Relaxed surfaces of CaRuSi (P4/nmm)

Miller indices refer to the conventional cell with roughly a = 4.1 Å, c = 6.8 Å. A slab's termination, or an adsorbate's site, needn't be the most stable one. Unless it was free, the lattice is the bulk crystal's, which may come from another functional.

A (001) slab (4 Ca, 4 Ru and 4 Si atoms), relaxed in r2SCAN:
12
Lattice="4.2528 0 0 0 4.2528 0 0 0 25.9041" pbc="T T F"
Ca 3.19 3.19 7.51
Si 1.063 1.063 8.533
Ru 3.19 1.063 9.623
Ru 1.063 3.19 9.623
Si 3.19 3.19 10.743
Ca 1.063 1.063 11.754
Ca 3.19 3.19 14.15
Si 1.063 1.063 15.161
Ru 3.19 1.063 16.281
Ru 1.063 3.19 16.281
Si 3.19 3.19 17.371
Ca 1.063 1.063 18.394

A (103) slab (12 Ca, 12 Ru and 12 Si atoms), relaxed in r2SCAN:
36
Lattice="4.2528 0 0 0 14.382 0 0 0 27.7859" pbc="T T F"
Ca 1.063 11.62 7.633
Si 3.19 13.937 7.566
Ru 1.063 0.04 8.469
Si 3.19 10.249 9.522
Ru 3.19 12.636 9.505
Ca 1.063 7.934 9.629
Ca 3.19 1.115 10.265
Ru 1.063 10.794 10.481
Si 1.063 13.2 10.512
Ca 1.063 4.294 11.501
Si 3.19 6.589 11.547
Ru 3.19 8.955 11.516
Ca 3.19 11.839 12.365
Ru 1.063 7.091 12.521
Si 1.063 9.484 12.489
Si 3.19 2.809 13.315
Ca 1.063 0.439 13.385
Ru 3.19 5.195 13.463
Ru 1.063 3.288 14.323
Ca 3.19 8.045 14.401
Si 1.063 5.675 14.47
Ru 3.19 1.392 15.265
Si 3.19 13.382 15.297
Ca 1.063 11.026 15.421
Si 1.063 1.894 16.239
Ca 3.19 4.189 16.285
Ru 1.063 13.91 16.27
Si 3.19 9.665 17.274
Ru 3.19 12.071 17.305
Ca 1.063 7.369 17.521
Ca 3.19 0.549 18.157
Ru 1.063 10.229 18.281
Si 1.063 12.617 18.264
Ru 3.19 8.443 19.317
Si 1.063 8.929 20.22
Ca 3.19 11.245 20.153

A (111) slab (10 Ca, 10 Ru and 10 Si atoms), relaxed in r2SCAN:
30
Lattice="6.0144 0 0 3.0072 7.2876 0 0 0 27.7999" pbc="T T F"
Si 6.014 0.437 7.752
Ca 3.007 1.26 7.788
Ru 4.519 6.154 8.579
Ru 7.51 6.154 8.579
Ca 6.014 3.583 8.737
Si 3.007 4.487 9.301
Si 6.014 6.538 10.356
Ca 6.014 0.112 10.744
Ru 4.508 4.807 11.162
Ru 7.521 4.807 11.162
Ca 3.007 2.278 11.617
Si 6.014 3.2 12.066
Si 3.007 5.181 12.987
Ca 6.014 6.134 13.4
Ru 1.497 3.565 13.9
Ru 4.518 3.565 13.9
Ca 6.014 0.996 14.4
Si 3.007 1.949 14.813
Si 6.014 3.93 15.734
Ca 3.007 4.852 16.182
Ru 1.507 2.323 16.638
Ru 4.508 2.323 16.638
Ca 6.014 7.018 17.056
Si 6.014 0.592 17.444
Si 3.007 2.643 18.499
Ca 6.014 3.547 19.063
Ru 1.496 0.976 19.221
Ru 4.519 0.976 19.221
Ca 3.007 5.87 20.012
Si 6.014 6.693 20.048

A (113) slab (12 Ca, 12 Ru and 12 Si atoms), relaxed in r2SCAN:
36
Lattice="6.0144 0 0 3.0072 11.2007 0 0 0 25.5689" pbc="T T F"
Ca 6.014 1.742 7.557
Si 3.007 2.175 8.439
Si 3.007 5.775 8.504
Ru 1.535 3.968 8.556
Ru 4.479 3.968 8.556
Ca 6.014 6.36 8.893
Ca 6.014 10.354 9.356
Ru 1.509 1.532 10.191
Ru 4.505 1.532 10.191
Si 3.007 10.923 10.22
Si 6.014 3.425 10.251
Ca 3.007 7.865 10.938
Ca 3.007 4.019 11.016
Si 6.014 8.45 11.84
Si 3.007 0.952 11.964
Ru 4.508 10.305 11.954
Ru 7.521 10.305 11.954
Ca 6.014 5.405 12.747
Ca 6.014 1.554 12.822
Si 3.007 6.007 13.605
Ru 4.514 7.854 13.615
Ru 7.515 7.854 13.615
Si 3.007 9.709 13.729
Ca 3.007 2.939 14.552
Ca 6.014 10.294 14.63
Si 6.014 3.534 15.318
Si 6.014 7.236 15.349
Ru 1.509 5.426 15.378
Ru 4.505 5.426 15.378
Ca 3.007 7.805 16.213
Ca 6.014 0.599 16.675
Ru 1.535 2.991 17.013
Ru 4.479 2.991 17.013
Si 3.007 1.184 17.065
Si 3.007 4.783 17.13
Ca 6.014 5.217 18.012

A (102) slab (10 Ca, 10 Ru and 10 Si atoms), relaxed in r2SCAN:
30
Lattice="4.2528 0 0 0 10.7894 0 0 0 28.5449" pbc="T T F"
Si 3.19 0.862 7.644
Ca 1.063 9.371 8.072
Ru 1.063 1.487 8.462
Ru 3.19 10.669 9.766
Ca 3.19 2.801 10.071
Si 3.19 8.321 10.169
Ca 1.063 6.065 10.619
Si 1.063 0.592 10.668
Ru 1.063 9.002 11.021
Ru 3.19 7.336 12.33
Si 3.19 4.976 12.734
Ca 3.19 10.331 12.71
Ca 1.063 2.682 13.23
Si 1.063 8.013 13.208
Ru 1.063 5.657 13.621
Ru 3.19 3.974 14.924
Si 3.19 1.619 15.337
Ca 3.19 6.95 15.315
Si 1.063 4.655 15.811
Ca 1.063 10.09 15.835
Ru 1.063 2.296 16.215
Ru 3.19 0.63 17.524
Ca 3.19 3.566 17.926
Si 3.19 9.04 17.877
Si 1.063 1.311 18.376
Ca 1.063 6.83 18.474
Ru 1.063 9.752 18.779
Ru 3.19 8.145 20.082
Ca 3.19 0.26 20.472
Si 1.063 8.77 20.901
